Relaxed structures from a DFT study of these cases:
- a single Ru adatom on Ru(0001)
- a 2-atom Ru cluster on Ru(0001)
- a 3-atom Ru cluster on Ru(0001)
- a 4-atom Ru cluster on Ru(0001)
- a 5-atom Ru cluster on Ru(0001)
- a 6-atom Ru cluster on Ru(0001)

They can include metastable forms and reference structures, such as a clean host or a free molecule. Learned potentials proposed many of the starting structures, and made any amorphous part.

A slab (Ru65, net moment 2 μB), relaxed in r2SCAN+rVV10 with the first 32 atoms held:
65
Lattice="10.7864 0 0 5.3932 9.3413 0 0 0 24.9" pbc="T T F"
Ru 0 0 2
Ru 2.697 0 2
Ru 5.393 0 2
Ru 8.09 0 2
Ru 1.348 2.335 2
Ru 4.045 2.335 2
Ru 6.742 2.335 2
Ru 9.438 2.335 2
Ru 2.697 4.671 2
Ru 5.393 4.671 2
Ru 8.09 4.671 2
Ru 10.786 4.671 2
Ru 4.045 7.006 2
Ru 6.742 7.006 2
Ru 9.438 7.006 2
Ru 12.135 7.006 2
Ru 2.697 1.557 4.127
Ru 5.393 1.557 4.127
Ru 8.09 1.557 4.127
Ru 10.786 1.557 4.127
Ru 4.045 3.892 4.127
Ru 6.742 3.892 4.127
Ru 9.438 3.892 4.127
Ru 12.135 3.892 4.127
Ru 5.393 6.228 4.127
Ru 8.09 6.228 4.127
Ru 10.786 6.228 4.127
Ru 13.483 6.228 4.127
Ru 6.742 8.563 4.127
Ru 9.438 8.563 4.127
Ru 12.135 8.563 4.127
Ru 14.831 8.563 4.127
Ru 2.697 0 6.246
Ru 5.393 0.001 6.244
Ru 8.09 0 6.246
Ru 4.045 2.335 6.245
Ru 6.741 2.335 6.244
Ru 9.44 2.335 6.242
Ru 12.133 2.335 6.242
Ru 5.393 4.671 6.245
Ru 8.09 4.673 6.241
Ru 10.787 4.671 6.244
Ru 13.483 4.673 6.241
Ru 9.437 7.005 6.242
Ru 12.136 7.005 6.242
Ru 4.052 7.01 6.259
Ru 6.735 7.01 6.259
Ru 5.393 9.333 6.259
Ru 10.786 1.544 8.313
Ru 2.691 1.572 8.307
Ru 5.393 1.557 8.297
Ru 8.097 1.571 8.307
Ru 4.029 3.891 8.307
Ru 6.757 3.891 8.307
Ru 5.394 6.217 8.308
Ru 8.078 6.235 8.313
Ru 13.495 6.235 8.313
Ru 6.751 8.569 8.308
Ru 9.448 8.55 8.307
Ru 12.125 8.55 8.307
Ru 14.822 8.569 8.308
Ru 9.319 3.823 8.37
Ru 12.255 3.824 8.371
Ru 10.787 6.366 8.371
Ru 10.786 4.67 10.042

A slab (Ru65), relaxed in RPBE with the first 32 atoms held:
65
Lattice="10.9376 0 0 5.4688 9.4723 0 0 0 25.2491" pbc="T T F"
Ru 0 0 2.028
Ru 2.735 0 2.028
Ru 5.469 0 2.028
Ru 8.203 0 2.028
Ru 1.367 2.368 2.028
Ru 4.102 2.368 2.028
Ru 6.837 2.368 2.028
Ru 9.57 2.368 2.028
Ru 2.735 4.737 2.028
Ru 5.469 4.737 2.028
Ru 8.203 4.737 2.028
Ru 10.937 4.737 2.028
Ru 4.102 7.104 2.028
Ru 6.836 7.104 2.028
Ru 9.57 7.104 2.028
Ru 12.305 7.104 2.028
Ru 2.735 1.579 4.185
Ru 5.469 1.579 4.185
Ru 8.203 1.579 4.185
Ru 10.937 1.579 4.185
Ru 4.102 3.947 4.185
Ru 6.836 3.947 4.185
Ru 9.57 3.947 4.185
Ru 12.305 3.947 4.185
Ru 5.469 6.315 4.185
Ru 8.203 6.315 4.185
Ru 10.937 6.315 4.185
Ru 13.672 6.315 4.185
Ru 6.837 8.683 4.185
Ru 9.57 8.683 4.185
Ru 12.305 8.683 4.185
Ru 15.039 8.683 4.185
Ru 2.735 0 6.332
Ru 5.469 0 6.33
Ru 8.203 0 6.332
Ru 4.102 2.368 6.33
Ru 6.836 2.368 6.33
Ru 9.572 2.368 6.329
Ru 12.304 2.368 6.328
Ru 5.469 4.736 6.332
Ru 8.204 4.737 6.328
Ru 10.938 4.736 6.33
Ru 13.672 4.737 6.328
Ru 4.109 7.109 6.346
Ru 6.828 7.109 6.346
Ru 9.57 7.103 6.329
Ru 12.306 7.103 6.328
Ru 5.469 9.464 6.346
Ru 2.729 1.594 8.419
Ru 5.469 1.579 8.409
Ru 8.209 1.594 8.419
Ru 10.938 1.561 8.424
Ru 4.085 3.944 8.419
Ru 6.852 3.945 8.419
Ru 5.469 6.303 8.42
Ru 8.188 6.324 8.424
Ru 13.688 6.324 8.424
Ru 6.846 8.689 8.42
Ru 9.581 8.67 8.419
Ru 12.294 8.67 8.419
Ru 15.029 8.689 8.42
Ru 9.446 3.875 8.492
Ru 12.429 3.875 8.492
Ru 10.938 6.459 8.492
Ru 10.938 4.736 10.156

A slab (Ru65), relaxed in PBEsol with the first 32 atoms held:
65
Lattice="10.7644 0 0 5.3822 9.3222 0 0 0 24.8492" pbc="T T F"
Ru 0 0 1.996
Ru 2.692 0 1.996
Ru 5.382 0 1.996
Ru 8.073 0 1.996
Ru 1.345 2.33 1.996
Ru 4.037 2.33 1.996
Ru 6.728 2.33 1.996
Ru 9.419 2.33 1.996
Ru 2.692 4.662 1.996
Ru 5.382 4.662 1.996
Ru 8.073 4.662 1.996
Ru 10.764 4.662 1.996
Ru 4.037 6.992 1.996
Ru 6.728 6.992 1.996
Ru 9.419 6.992 1.996
Ru 12.11 6.992 1.996
Ru 2.692 1.554 4.119
Ru 5.382 1.554 4.119
Ru 8.073 1.554 4.119
Ru 10.764 1.554 4.119
Ru 4.037 3.884 4.119
Ru 6.728 3.884 4.119
Ru 9.419 3.884 4.119
Ru 12.11 3.884 4.119
Ru 5.382 6.215 4.119
Ru 8.073 6.215 4.119
Ru 10.764 6.215 4.119
Ru 13.456 6.215 4.119
Ru 6.728 8.546 4.119
Ru 9.419 8.546 4.119
Ru 12.11 8.546 4.119
Ru 14.801 8.546 4.119
Ru 2.691 0 6.234
Ru 5.382 0.001 6.231
Ru 8.073 0 6.234
Ru 1.344 2.33 6.23
Ru 4.037 2.33 6.231
Ru 6.728 2.33 6.231
Ru 9.42 2.33 6.23
Ru 5.382 4.661 6.233
Ru 8.073 4.663 6.23
Ru 10.764 4.661 6.234
Ru 13.455 4.663 6.23
Ru 4.043 6.995 6.246
Ru 6.722 6.995 6.246
Ru 9.417 6.991 6.23
Ru 12.111 6.991 6.23
Ru 5.382 9.315 6.246
Ru 10.764 1.539 8.298
Ru 2.687 1.566 8.292
Ru 5.382 1.554 8.283
Ru 8.078 1.566 8.292
Ru 4.024 3.882 8.292
Ru 6.741 3.882 8.292
Ru 5.382 6.204 8.292
Ru 8.06 6.222 8.298
Ru 13.468 6.222 8.298
Ru 9.427 8.535 8.292
Ru 12.101 8.535 8.292
Ru 6.737 8.551 8.293
Ru 14.792 8.551 8.293
Ru 9.297 3.814 8.358
Ru 12.231 3.814 8.358
Ru 10.764 6.355 8.358
Ru 10.764 4.661 9.996

A slab (Ru66), relaxed in r2SCAN+rVV10 with the first 32 atoms held:
66
Lattice="10.7864 0 0 5.3932 9.3413 0 0 0 24.9" pbc="T T F"
Ru 0 0 2
Ru 2.697 0 2
Ru 5.393 0 2
Ru 8.09 0 2
Ru 1.348 2.335 2
Ru 4.045 2.335 2
Ru 6.742 2.335 2
Ru 9.438 2.335 2
Ru 2.697 4.671 2
Ru 5.393 4.671 2
Ru 8.09 4.671 2
Ru 10.786 4.671 2
Ru 4.045 7.006 2
Ru 6.742 7.006 2
Ru 9.438 7.006 2
Ru 12.135 7.006 2
Ru 2.697 1.557 4.127
Ru 5.393 1.557 4.127
Ru 8.09 1.557 4.127
Ru 10.786 1.557 4.127
Ru 4.045 3.892 4.127
Ru 6.742 3.892 4.127
Ru 9.438 3.892 4.127
Ru 12.135 3.892 4.127
Ru 5.393 6.228 4.127
Ru 8.09 6.228 4.127
Ru 10.786 6.228 4.127
Ru 13.483 6.228 4.127
Ru 6.742 8.563 4.127
Ru 9.438 8.563 4.127
Ru 12.135 8.563 4.127
Ru 14.831 8.563 4.127
Ru 8.089 0.003 6.243
Ru 10.787 0.003 6.243
Ru 1.357 2.335 6.245
Ru 6.732 2.335 6.245
Ru 9.438 2.337 6.233
Ru 5.394 4.666 6.25
Ru 8.089 4.674 6.243
Ru 10.787 4.674 6.243
Ru 4.045 6.989 6.225
Ru 6.745 7.01 6.24
Ru 9.438 7.005 6.248
Ru 12.132 7.01 6.24
Ru 2.687 0.005 6.252
Ru 5.403 0.005 6.252
Ru 4.045 2.342 6.263
Ru 2.696 4.666 6.25
Ru 2.706 1.548 8.32
Ru 5.384 1.548 8.32
Ru 4.045 3.904 8.306
Ru 6.747 3.89 8.305
Ru 9.438 3.893 8.309
Ru 12.129 3.89 8.305
Ru 5.386 6.225 8.3
Ru 13.49 6.225 8.3
Ru 8.074 6.255 8.3
Ru 10.802 6.255 8.3
Ru 14.831 8.457 8.332
Ru 9.438 8.565 8.309
Ru 8.081 1.696 8.396
Ru 10.796 1.696 8.396
Ru 6.787 8.525 8.366
Ru 12.089 8.525 8.366
Ru 8.171 0.164 10.158
Ru 10.705 0.164 10.158

A slab (Ru66), relaxed in RPBE with the first 32 atoms held:
66
Lattice="10.9376 0 0 5.4688 9.4723 0 0 0 25.2491" pbc="T T F"
Ru 0 0 2.028
Ru 2.735 0 2.028
Ru 5.469 0 2.028
Ru 8.203 0 2.028
Ru 1.367 2.368 2.028
Ru 4.102 2.368 2.028
Ru 6.837 2.368 2.028
Ru 9.57 2.368 2.028
Ru 2.735 4.737 2.028
Ru 5.469 4.737 2.028
Ru 8.203 4.737 2.028
Ru 10.937 4.737 2.028
Ru 4.102 7.104 2.028
Ru 6.836 7.104 2.028
Ru 9.57 7.104 2.028
Ru 12.305 7.104 2.028
Ru 2.735 1.579 4.185
Ru 5.469 1.579 4.185
Ru 8.203 1.579 4.185
Ru 10.937 1.579 4.185
Ru 4.102 3.947 4.185
Ru 6.836 3.947 4.185
Ru 9.57 3.947 4.185
Ru 12.305 3.947 4.185
Ru 5.469 6.315 4.185
Ru 8.203 6.315 4.185
Ru 10.937 6.315 4.185
Ru 13.672 6.315 4.185
Ru 6.837 8.683 4.185
Ru 9.57 8.683 4.185
Ru 12.305 8.683 4.185
Ru 15.039 8.683 4.185
Ru 0.001 0.002 6.328
Ru 2.723 0.005 6.34
Ru 5.481 0.005 6.34
Ru 8.203 0.002 6.329
Ru 1.376 2.367 6.332
Ru 4.102 2.375 6.349
Ru 6.827 2.367 6.332
Ru 9.57 2.371 6.32
Ru 2.733 4.73 6.336
Ru 5.47 4.73 6.336
Ru 8.203 4.74 6.33
Ru 10.938 4.74 6.329
Ru 4.102 7.085 6.311
Ru 6.839 7.109 6.326
Ru 9.57 7.104 6.334
Ru 12.302 7.109 6.326
Ru 2.746 1.57 8.433
Ru 5.457 1.57 8.433
Ru 6.843 3.945 8.416
Ru 9.57 3.949 8.419
Ru 12.297 3.945 8.416
Ru 4.102 3.961 8.417
Ru 5.461 6.311 8.41
Ru 8.185 6.346 8.411
Ru 10.956 6.346 8.411
Ru 13.68 6.311 8.41
Ru 15.039 8.569 8.445
Ru 9.571 8.685 8.421
Ru 8.195 1.726 8.519
Ru 10.946 1.726 8.519
Ru 6.876 8.648 8.487
Ru 12.265 8.648 8.487
Ru 8.307 0.175 10.29
Ru 10.834 0.175 10.29

A slab (Ru66), relaxed in PBEsol with the first 32 atoms held:
66
Lattice="10.7644 0 0 5.3822 9.3222 0 0 0 24.8492" pbc="T T F"
Ru 0 0 1.996
Ru 2.692 0 1.996
Ru 5.382 0 1.996
Ru 8.073 0 1.996
Ru 1.345 2.33 1.996
Ru 4.037 2.33 1.996
Ru 6.728 2.33 1.996
Ru 9.419 2.33 1.996
Ru 2.692 4.662 1.996
Ru 5.382 4.662 1.996
Ru 8.073 4.662 1.996
Ru 10.764 4.662 1.996
Ru 4.037 6.992 1.996
Ru 6.728 6.992 1.996
Ru 9.419 6.992 1.996
Ru 12.11 6.992 1.996
Ru 2.692 1.554 4.119
Ru 5.382 1.554 4.119
Ru 8.073 1.554 4.119
Ru 10.764 1.554 4.119
Ru 4.037 3.884 4.119
Ru 6.728 3.884 4.119
Ru 9.419 3.884 4.119
Ru 12.11 3.884 4.119
Ru 5.382 6.215 4.119
Ru 8.073 6.215 4.119
Ru 10.764 6.215 4.119
Ru 13.456 6.215 4.119
Ru 6.728 8.546 4.119
Ru 9.419 8.546 4.119
Ru 12.11 8.546 4.119
Ru 14.801 8.546 4.119
Ru 2.681 0.005 6.241
Ru 5.393 0.005 6.241
Ru 8.073 0.003 6.232
Ru 10.765 0.003 6.232
Ru 1.354 2.33 6.234
Ru 6.719 2.33 6.234
Ru 9.419 2.333 6.222
Ru 2.689 4.656 6.238
Ru 5.384 4.656 6.238
Ru 8.073 4.665 6.231
Ru 10.765 4.665 6.231
Ru 4.037 6.973 6.211
Ru 6.731 6.996 6.229
Ru 9.419 6.992 6.235
Ru 12.107 6.996 6.229
Ru 4.037 2.336 6.25
Ru 2.7 1.545 8.307
Ru 5.373 1.545 8.307
Ru 4.037 3.897 8.289
Ru 6.733 3.884 8.289
Ru 9.419 3.889 8.292
Ru 12.105 3.884 8.289
Ru 5.375 6.21 8.286
Ru 8.057 6.242 8.286
Ru 10.78 6.242 8.286
Ru 13.462 6.21 8.285
Ru 14.801 8.433 8.31
Ru 9.419 8.548 8.295
Ru 8.066 1.695 8.383
Ru 10.772 1.695 8.383
Ru 6.769 8.511 8.356
Ru 12.069 8.511 8.356
Ru 8.178 0.163 10.127
Ru 10.661 0.163 10.127

A slab (Ru67), relaxed in r2SCAN+rVV10 with the first 32 atoms held:
67
Lattice="10.7864 0 0 5.3932 9.3413 0 0 0 24.9" pbc="T T F"
Ru 0 0 2
Ru 2.697 0 2
Ru 5.393 0 2
Ru 8.09 0 2
Ru 1.348 2.335 2
Ru 4.045 2.335 2
Ru 6.742 2.335 2
Ru 9.438 2.335 2
Ru 2.697 4.671 2
Ru 5.393 4.671 2
Ru 8.09 4.671 2
Ru 10.786 4.671 2
Ru 4.045 7.006 2
Ru 6.742 7.006 2
Ru 9.438 7.006 2
Ru 12.135 7.006 2
Ru 2.697 1.557 4.127
Ru 5.393 1.557 4.127
Ru 8.09 1.557 4.127
Ru 10.786 1.557 4.127
Ru 4.045 3.892 4.127
Ru 6.742 3.892 4.127
Ru 9.438 3.892 4.127
Ru 12.135 3.892 4.127
Ru 5.393 6.228 4.127
Ru 8.09 6.228 4.127
Ru 10.786 6.228 4.127
Ru 13.483 6.228 4.127
Ru 6.742 8.563 4.127
Ru 9.438 8.563 4.127
Ru 12.135 8.563 4.127
Ru 14.831 8.563 4.127
Ru 2.684 0.007 6.241
Ru 5.393 0.005 6.234
Ru 8.102 0.007 6.241
Ru 4.047 2.332 6.245
Ru 6.739 2.332 6.245
Ru 5.393 4.671 6.247
Ru 8.092 4.675 6.245
Ru 10.786 4.656 6.241
Ru 13.481 4.675 6.245
Ru 6.746 7.006 6.245
Ru 9.434 7.004 6.234
Ru 12.139 7.004 6.234
Ru 14.827 7.006 6.245
Ru 10.786 0.004 6.254
Ru 9.442 2.333 6.254
Ru 12.131 2.333 6.253
Ru 2.699 1.563 8.309
Ru 8.086 1.564 8.309
Ru 10.787 1.557 8.304
Ru 4.045 3.892 8.302
Ru 6.742 3.892 8.302
Ru 9.432 3.891 8.309
Ru 12.141 3.891 8.309
Ru 5.393 6.228 8.302
Ru 6.738 8.558 8.309
Ru 14.836 8.557 8.309
Ru 5.393 1.577 8.356
Ru 10.788 6.133 8.377
Ru 8.071 6.217 8.356
Ru 13.499 6.218 8.355
Ru 9.356 8.611 8.377
Ru 12.216 8.61 8.377
Ru 9.541 7.066 10.277
Ru 12.028 7.068 10.281
Ru 10.786 9.22 10.28

A slab (Ru67, net moment 1.4 μB), relaxed in r2SCAN+rVV10 with the first 32 atoms held:
67
Lattice="10.7864 0 0 5.3932 9.3413 0 0 0 24.9" pbc="T T F"
Ru 0 0 2
Ru 2.697 0 2
Ru 5.393 0 2
Ru 8.09 0 2
Ru 1.348 2.335 2
Ru 4.045 2.335 2
Ru 6.742 2.335 2
Ru 9.438 2.335 2
Ru 2.697 4.671 2
Ru 5.393 4.671 2
Ru 8.09 4.671 2
Ru 10.786 4.671 2
Ru 4.045 7.006 2
Ru 6.742 7.006 2
Ru 9.438 7.006 2
Ru 12.135 7.006 2
Ru 2.697 1.557 4.127
Ru 5.393 1.557 4.127
Ru 8.09 1.557 4.127
Ru 10.786 1.557 4.127
Ru 4.045 3.892 4.127
Ru 6.742 3.892 4.127
Ru 9.438 3.892 4.127
Ru 12.135 3.892 4.127
Ru 5.393 6.228 4.127
Ru 8.09 6.228 4.127
Ru 10.786 6.228 4.127
Ru 13.483 6.228 4.127
Ru 6.742 8.563 4.127
Ru 9.438 8.563 4.127
Ru 12.135 8.563 4.127
Ru 14.831 8.563 4.127
Ru 2.7 0.009 6.235
Ru 5.399 0.012 6.236
Ru 10.778 0.01 6.249
Ru 1.345 2.33 6.244
Ru 4.048 2.337 6.247
Ru 5.391 4.665 6.248
Ru 8.095 4.664 6.241
Ru 13.484 4.675 6.247
Ru 6.74 6.983 6.214
Ru 9.442 7.006 6.234
Ru 12.132 7.005 6.242
Ru 14.823 7.01 6.242
Ru 8.107 0.006 6.258
Ru 6.738 2.342 6.26
Ru 9.433 2.327 6.256
Ru 10.778 4.681 6.251
Ru 5.397 1.536 8.31
Ru 8.07 1.556 8.322
Ru 4.035 3.876 8.299
Ru 6.751 3.909 8.306
Ru 9.455 3.885 8.321
Ru 12.128 3.902 8.309
Ru 5.392 6.216 8.301
Ru 13.465 6.257 8.305
Ru 6.75 8.463 8.312
Ru 9.479 8.635 8.33
Ru 12.157 8.569 8.308
Ru 2.708 1.628 8.38
Ru 10.793 1.692 8.416
Ru 7.985 6.17 8.375
Ru 10.819 6.232 8.362
Ru 14.784 8.513 8.366
Ru 0.102 0.143 10.17
Ru 9.176 7.07 10.208
Ru 7.958 9.302 10.263

A slab (Ru67), relaxed in RPBE with the first 32 atoms held:
67
Lattice="10.9376 0 0 5.4688 9.4723 0 0 0 25.2491" pbc="T T F"
Ru 0 0 2.028
Ru 2.735 0 2.028
Ru 5.469 0 2.028
Ru 8.203 0 2.028
Ru 1.367 2.368 2.028
Ru 4.102 2.368 2.028
Ru 6.837 2.368 2.028
Ru 9.57 2.368 2.028
Ru 2.735 4.737 2.028
Ru 5.469 4.737 2.028
Ru 8.203 4.737 2.028
Ru 10.937 4.737 2.028
Ru 4.102 7.104 2.028
Ru 6.836 7.104 2.028
Ru 9.57 7.104 2.028
Ru 12.305 7.104 2.028
Ru 2.735 1.579 4.185
Ru 5.469 1.579 4.185
Ru 8.203 1.579 4.185
Ru 10.937 1.579 4.185
Ru 4.102 3.947 4.185
Ru 6.836 3.947 4.185
Ru 9.57 3.947 4.185
Ru 12.305 3.947 4.185
Ru 5.469 6.315 4.185
Ru 8.203 6.315 4.185
Ru 10.937 6.315 4.185
Ru 13.672 6.315 4.185
Ru 6.837 8.683 4.185
Ru 9.57 8.683 4.185
Ru 12.305 8.683 4.185
Ru 15.039 8.683 4.185
Ru 2.722 0.007 6.327
Ru 5.469 0.005 6.32
Ru 8.216 0.007 6.328
Ru 10.938 0.004 6.34
Ru 4.104 2.365 6.332
Ru 6.833 2.364 6.332
Ru 9.574 2.366 6.341
Ru 12.301 2.366 6.34
Ru 5.469 4.736 6.334
Ru 8.205 4.741 6.332
Ru 10.938 4.722 6.327
Ru 13.67 4.74 6.332
Ru 6.841 7.104 6.332
Ru 9.566 7.102 6.32
Ru 12.309 7.102 6.32
Ru 15.035 7.104 6.332
Ru 2.736 1.585 8.422
Ru 8.2 1.586 8.422
Ru 10.938 1.579 8.417
Ru 4.102 3.947 8.415
Ru 6.837 3.947 8.415
Ru 9.564 3.946 8.422
Ru 12.311 3.946 8.422
Ru 5.469 6.316 8.415
Ru 6.832 8.678 8.422
Ru 15.044 8.677 8.422
Ru 5.469 1.599 8.469
Ru 10.939 6.219 8.491
Ru 8.184 6.304 8.47
Ru 13.688 6.305 8.469
Ru 9.488 8.732 8.491
Ru 12.388 8.73 8.492
Ru 9.675 7.165 10.418
Ru 12.196 7.167 10.422
Ru 10.937 9.349 10.421

A slab (Ru67), relaxed in PBEsol with the first 32 atoms held:
67
Lattice="10.7644 0 0 5.3822 9.3222 0 0 0 24.8492" pbc="T T F"
Ru 0 0 1.996
Ru 2.692 0 1.996
Ru 5.382 0 1.996
Ru 8.073 0 1.996
Ru 1.345 2.33 1.996
Ru 4.037 2.33 1.996
Ru 6.728 2.33 1.996
Ru 9.419 2.33 1.996
Ru 2.692 4.662 1.996
Ru 5.382 4.662 1.996
Ru 8.073 4.662 1.996
Ru 10.764 4.662 1.996
Ru 4.037 6.992 1.996
Ru 6.728 6.992 1.996
Ru 9.419 6.992 1.996
Ru 12.11 6.992 1.996
Ru 2.692 1.554 4.119
Ru 5.382 1.554 4.119
Ru 8.073 1.554 4.119
Ru 10.764 1.554 4.119
Ru 4.037 3.884 4.119
Ru 6.728 3.884 4.119
Ru 9.419 3.884 4.119
Ru 12.11 3.884 4.119
Ru 5.382 6.215 4.119
Ru 8.073 6.215 4.119
Ru 10.764 6.215 4.119
Ru 13.456 6.215 4.119
Ru 6.728 8.546 4.119
Ru 9.419 8.546 4.119
Ru 12.11 8.546 4.119
Ru 14.801 8.546 4.119
Ru 2.68 0.007 6.229
Ru 5.382 0.005 6.22
Ru 8.085 0.007 6.229
Ru 10.764 0.003 6.242
Ru 4.038 2.328 6.233
Ru 6.726 2.328 6.233
Ru 9.422 2.329 6.242
Ru 12.107 2.329 6.242
Ru 10.764 4.648 6.228
Ru 5.382 4.661 6.233
Ru 8.075 4.664 6.233
Ru 13.454 4.664 6.233
Ru 6.731 6.992 6.233
Ru 9.415 6.99 6.221
Ru 12.114 6.99 6.22
Ru 14.798 6.992 6.233
Ru 2.694 1.561 8.295
Ru 5.382 1.574 8.339
Ru 8.07 1.562 8.296
Ru 10.765 1.554 8.287
Ru 4.037 3.884 8.288
Ru 6.728 3.884 8.288
Ru 9.411 3.883 8.295
Ru 12.118 3.883 8.295
Ru 5.383 6.216 8.288
Ru 8.055 6.205 8.339
Ru 13.473 6.205 8.338
Ru 6.723 8.54 8.295
Ru 14.806 8.539 8.296
Ru 10.765 6.121 8.358
Ru 9.337 8.593 8.358
Ru 12.192 8.592 8.359
Ru 9.521 7.051 10.252
Ru 12.006 7.052 10.253
Ru 10.764 9.203 10.253

A slab (Ru68, net moment 0.4 μB), relaxed in r2SCAN+rVV10 with the first 32 atoms held:
68
Lattice="10.7864 0 0 5.3932 9.3413 0 0 0 24.9" pbc="T T F"
Ru 0 0 2
Ru 2.697 0 2
Ru 5.393 0 2
Ru 8.09 0 2
Ru 1.348 2.335 2
Ru 4.045 2.335 2
Ru 6.742 2.335 2
Ru 9.438 2.335 2
Ru 2.697 4.671 2
Ru 5.393 4.671 2
Ru 8.09 4.671 2
Ru 10.786 4.671 2
Ru 4.045 7.006 2
Ru 6.742 7.006 2
Ru 9.438 7.006 2
Ru 12.135 7.006 2
Ru 2.697 1.557 4.127
Ru 5.393 1.557 4.127
Ru 8.09 1.557 4.127
Ru 10.786 1.557 4.127
Ru 4.045 3.892 4.127
Ru 6.742 3.892 4.127
Ru 9.438 3.892 4.127
Ru 12.135 3.892 4.127
Ru 5.393 6.228 4.127
Ru 8.09 6.228 4.127
Ru 10.786 6.228 4.127
Ru 13.483 6.228 4.127
Ru 6.742 8.563 4.127
Ru 9.438 8.563 4.127
Ru 12.135 8.563 4.127
Ru 14.831 8.563 4.127
Ru 0.019 0.004 6.218
Ru 2.7 0.004 6.247
Ru 5.392 0.004 6.247
Ru 8.073 0.004 6.218
Ru 1.359 2.339 6.249
Ru 6.734 2.338 6.249
Ru 9.438 2.341 6.23
Ru 8.095 4.665 6.246
Ru 10.785 4.665 6.246
Ru 4.046 6.988 6.23
Ru 6.741 7.001 6.241
Ru 9.439 7.009 6.247
Ru 12.137 7 6.241
Ru 4.046 2.333 6.266
Ru 2.707 4.675 6.259
Ru 5.385 4.675 6.259
Ru 2.683 1.559 8.317
Ru 5.408 1.559 8.317
Ru 4.046 3.891 8.325
Ru 6.744 3.913 8.316
Ru 9.439 3.88 8.346
Ru 12.135 3.913 8.317
Ru 8.079 6.225 8.302
Ru 10.798 6.225 8.303
Ru 9.439 8.562 8.302
Ru 14.832 8.565 8.281
Ru 8.02 1.576 8.378
Ru 10.856 1.577 8.375
Ru 5.454 6.202 8.38
Ru 13.424 6.203 8.38
Ru 6.78 8.543 8.36
Ru 12.099 8.543 8.358
Ru 14.833 7.017 10.247
Ru 9.441 2.114 10.332
Ru 13.555 9.29 10.289
Ru 16.113 9.293 10.286

A slab (Ru68, net moment 5.1 μB), relaxed in r2SCAN+rVV10 with the first 32 atoms held:
68
Lattice="10.7864 0 0 5.3932 9.3413 0 0 0 24.9" pbc="T T F"
Ru 0 0 2
Ru 2.697 0 2
Ru 5.393 0 2
Ru 8.09 0 2
Ru 1.348 2.335 2
Ru 4.045 2.335 2
Ru 6.742 2.335 2
Ru 9.438 2.335 2
Ru 2.697 4.671 2
Ru 5.393 4.671 2
Ru 8.09 4.671 2
Ru 10.786 4.671 2
Ru 4.045 7.006 2
Ru 6.742 7.006 2
Ru 9.438 7.006 2
Ru 12.135 7.006 2
Ru 2.697 1.557 4.127
Ru 5.393 1.557 4.127
Ru 8.09 1.557 4.127
Ru 10.786 1.557 4.127
Ru 4.045 3.892 4.127
Ru 6.742 3.892 4.127
Ru 9.438 3.892 4.127
Ru 12.135 3.892 4.127
Ru 5.393 6.228 4.127
Ru 8.09 6.228 4.127
Ru 10.786 6.228 4.127
Ru 13.483 6.228 4.127
Ru 6.742 8.563 4.127
Ru 9.438 8.563 4.127
Ru 12.135 8.563 4.127
Ru 14.831 8.563 4.127
Ru 2.702 0.003 6.237
Ru 5.389 0.003 6.236
Ru 1.355 2.332 6.22
Ru 4.045 2.33 6.237
Ru 6.735 2.332 6.22
Ru 9.438 7.014 6.22
Ru 9.438 2.344 6.26
Ru 5.398 4.682 6.252
Ru 8.097 4.667 6.26
Ru 10.78 4.667 6.26
Ru 13.48 4.682 6.252
Ru 4.045 7.006 6.267
Ru 6.734 6.997 6.252
Ru 12.143 6.997 6.252
Ru 13.495 9.339 6.252
Ru 16.168 9.339 6.252
Ru 2.682 1.566 8.297
Ru 5.409 1.566 8.297
Ru 4.045 3.884 8.296
Ru 5.394 6.228 8.335
Ru 13.483 6.228 8.335
Ru 9.438 8.546 8.297
Ru 6.749 8.567 8.296
Ru 12.128 8.568 8.296
Ru 14.832 8.563 8.335
Ru 7.991 1.505 8.355
Ru 10.886 1.504 8.355
Ru 6.647 3.833 8.355
Ru 12.23 3.833 8.355
Ru 9.439 3.893 8.434
Ru 8.094 6.34 8.355
Ru 10.783 6.34 8.356
Ru 9.439 1.994 10.19
Ru 7.794 4.841 10.19
Ru 11.082 4.841 10.191
Ru 9.438 3.892 11.594

A slab (Ru68, net moment 2.8 μB), relaxed in r2SCAN+rVV10 with the first 32 atoms held:
68
Lattice="10.7864 0 0 5.3932 9.3413 0 0 0 24.9" pbc="T T F"
Ru 0 0 2
Ru 2.697 0 2
Ru 5.393 0 2
Ru 8.09 0 2
Ru 1.348 2.335 2
Ru 4.045 2.335 2
Ru 6.742 2.335 2
Ru 9.438 2.335 2
Ru 2.697 4.671 2
Ru 5.393 4.671 2
Ru 8.09 4.671 2
Ru 10.786 4.671 2
Ru 4.045 7.006 2
Ru 6.742 7.006 2
Ru 9.438 7.006 2
Ru 12.135 7.006 2
Ru 2.697 1.557 4.127
Ru 5.393 1.557 4.127
Ru 8.09 1.557 4.127
Ru 10.786 1.557 4.127
Ru 4.045 3.892 4.127
Ru 6.742 3.892 4.127
Ru 9.438 3.892 4.127
Ru 12.135 3.892 4.127
Ru 5.393 6.228 4.127
Ru 8.09 6.228 4.127
Ru 10.786 6.228 4.127
Ru 13.483 6.228 4.127
Ru 6.742 8.563 4.127
Ru 9.438 8.563 4.127
Ru 12.135 8.563 4.127
Ru 14.831 8.563 4.127
Ru 0.014 0.008 6.242
Ru 5.379 0.008 6.242
Ru 8.09 0.009 6.24
Ru 6.742 2.329 6.245
Ru 9.437 2.329 6.245
Ru 2.697 4.654 6.242
Ru 5.389 4.674 6.245
Ru 8.09 4.671 6.25
Ru 10.791 4.674 6.245
Ru 4.052 7.002 6.24
Ru 6.736 7.008 6.245
Ru 9.444 7.008 6.246
Ru 12.127 7.002 6.24
Ru 2.696 0.004 6.255
Ru 1.352 2.333 6.254
Ru 4.042 2.333 6.255
Ru 2.696 1.557 8.301
Ru 5.397 1.562 8.313
Ru 10.783 1.562 8.312
Ru 4.051 3.893 8.312
Ru 6.736 3.889 8.306
Ru 9.443 3.889 8.306
Ru 12.129 3.893 8.312
Ru 8.09 6.234 8.306
Ru 6.743 8.557 8.312
Ru 9.436 8.557 8.312
Ru 8.09 1.608 8.365
Ru 13.483 6.118 8.358
Ru 5.437 6.202 8.365
Ru 10.743 6.202 8.365
Ru 12.04 8.618 8.357
Ru 14.926 8.618 8.356
Ru 12.221 7.058 10.26
Ru 14.744 7.058 10.26
Ru 13.483 9.245 10.259
Ru 13.482 7.789 12.286
